Relaxed structures from a DFT study of interstitial O next to interstitial O in SiC (P63mc); 4H polytype

They can include metastable forms, forms that only their symmetry keeps from distorting, and reference structures, such as a clean host or a free molecule. Many lattices were held, and may come from another functional. Learned potentials proposed many of the starting structures, and made any amorphous part.

A supercell with the defect (80 C, 2 O and 80 Si atoms, charge +1, net moment 1 μB), relaxed in HSE06:
162
Lattice="-6.1558 10.6622 0 7.6948 -2.6655 -10.0772 -12.3116 -5.3311 0" pbc="T T T"
Si -1.536 -2.662 -10.062
Si -4.612 2.667 -10.06
Si 1.525 7.989 -10.075
Si -3.113 -5.346 -10.049
Si 1.536 -2.625 -9.989
Si -7.725 2.644 -10.048
Si -3.046 5.309 -9.99
Si -0.072 -5.372 -9.922
C -6.161 -5.352 -8.219
C -3.097 -5.347 -8.17
C -7.685 -2.658 -8.197
C -4.588 -2.66 -8.229
C -1.523 -2.658 -8.183
C 4.613 -2.666 -8.187
C -9.255 0.007 -8.219
C -6.137 0.024 -8.228
C -3.066 0.007 -8.202
C 0.004 0 -8.187
C 3.075 -0.001 -8.189
C -10.782 2.661 -8.182
C -7.718 2.659 -8.17
C -4.602 2.678 -8.182
C -1.537 2.67 -8.187
C 1.536 2.665 -8.192
C -0.004 5.33 -8.184
C 1.543 -2.648 -8.125
C -6.202 5.305 -8.074
C -3.063 5.329 -8.125
Si -6.112 -3.578 -7.652
Si -7.694 -0.837 -7.652
Si -4.632 -6.228 -7.552
Si -3.057 -3.564 -7.586
Si -4.605 -0.881 -7.604
Si -1.534 -0.884 -7.558
Si 4.613 -0.889 -7.563
Si -9.249 1.769 -7.553
Si -6.154 1.803 -7.586
Si -3.072 1.78 -7.558
Si -0.002 1.776 -7.558
Si 3.068 1.773 -7.586
Si 1.536 4.441 -7.564
Si -0.006 7.105 -7.554
Si -0.003 -3.554 -7.522
Si 1.537 -0.875 -7.528
Si -7.731 4.423 -7.503
Si -4.62 4.442 -7.521
Si -1.529 4.437 -7.529
Si -3.07 7.114 -7.527
C -6.083 -3.577 -5.788
C -7.679 -0.811 -5.788
C -7.695 -6.214 -5.663
C -3.028 -3.571 -5.705
C -9.204 -3.535 -5.66
C -10.769 -0.89 -5.665
C -4.603 -0.879 -5.708
C -1.533 -0.886 -5.663
C -12.314 1.776 -5.659
C -9.24 1.77 -5.656
C -6.146 1.831 -5.705
C -3.073 1.782 -5.664
C 0.009 1.779 -5.661
C -10.783 4.443 -5.655
C 1.545 -0.872 -5.642
C -7.713 4.434 -5.625
C -1.531 4.441 -5.643
C -4.61 4.454 -5.639
C -6.145 7.111 -5.641
C -3.07 7.116 -5.642
Si -7.608 -2.613 -5.443
Si -4.541 -2.679 -5.158
Si -6.13 0.076 -5.159
Si -6.162 -5.321 -5.056
Si -9.23 -0.009 -5.057
Si -3.065 0.009 -5.051
Si -9.222 -5.331 -5.018
Si -10.772 -2.655 -5.026
Si -1.519 -2.663 -5.04
Si -12.307 0.002 -5.033
Si 0.003 0.006 -5.032
Si -13.845 2.671 -5.031
Si -10.776 2.665 -5.04
Si -7.702 2.663 -5.033
Si -4.605 2.685 -5.04
Si -1.535 2.667 -5.033
Si -9.24 5.329 -5.032
Si -6.16 5.33 -5.027
Si -3.069 5.339 -5.026
Si -4.609 8.001 -5.026
O -7.177 -2.364 -3.803
C -4.483 -2.673 -3.267
C -6.095 0.122 -3.268
C -9.216 -0.038 -3.152
C -3.071 0.006 -3.157
C -10.77 2.667 -3.155
C -4.613 2.693 -3.152
C -12.333 5.367 -3.152
C -7.67 7.99 -3.153
C -9.291 -5.407 -3.129
C -10.87 -2.68 -3.135
C -12.309 -0.001 -3.145
C -0.016 -0.011 -3.147
C -7.699 2.648 -3.145
C -13.847 2.672 -3.144
C -1.572 2.663 -3.147
C -9.248 5.338 -3.145
C -6.167 5.32 -3.142
C -3.074 5.34 -3.142
C -4.629 7.969 -3.143
C -8.157 -2.933 -2.995
Si -5.894 -1.625 -2.972
Si -10.806 -4.463 -2.506
Si -12.367 -1.78 -2.517
Si -3.018 -1.769 -2.531
Si -13.845 0.895 -2.523
Si -10.764 0.891 -2.527
Si -7.68 0.869 -2.523
Si -4.581 0.938 -2.532
Si -1.541 0.889 -2.521
Si -15.416 3.508 -2.514
Si -6.164 3.55 -2.519
Si -12.303 3.562 -2.527
Si -9.231 3.556 -2.523
Si -3.086 3.569 -2.521
Si -10.78 6.243 -2.522
Si -7.697 6.217 -2.518
Si -4.627 6.205 -2.519
Si -6.15 8.877 -2.52
Si -7.771 -4.601 -2.417
Si -9.411 -1.767 -2.419
O -6.598 -2.025 -1.61
C -10.786 -4.45 -0.612
C -12.327 -1.781 -0.625
C -13.846 0.892 -0.63
C -10.758 0.892 -0.637
C -7.682 0.872 -0.627
C -4.627 0.883 -0.63
C -1.548 0.879 -0.631
C -15.399 3.543 -0.622
C -12.3 3.566 -0.636
C -9.228 3.557 -0.628
C -6.159 3.55 -0.624
C -3.085 3.553 -0.627
C -10.779 6.239 -0.626
C -7.697 6.22 -0.623
C -4.622 6.213 -0.626
C -9.245 8.879 -0.629
C -6.167 8.884 -0.629
C -9.27 -1.781 -0.545
C -13.871 6.191 -0.544
C -6.19 -1.795 -0.272
Si -12.301 0.002 -0.03
Si -3.085 -0.005 -0.003
Si -13.843 2.674 -0.028
Si -10.765 2.67 -0.014
Si -7.693 2.662 -0.004
Si -4.623 2.666 -0.005
Si -1.552 2.652 -0.019
Si -9.234 5.334 -0.004
Si -6.161 5.327 -0.006
Si -3.08 5.331 -0.019
Si -7.699 7.993 0
Si -4.635 7.992 -0.018
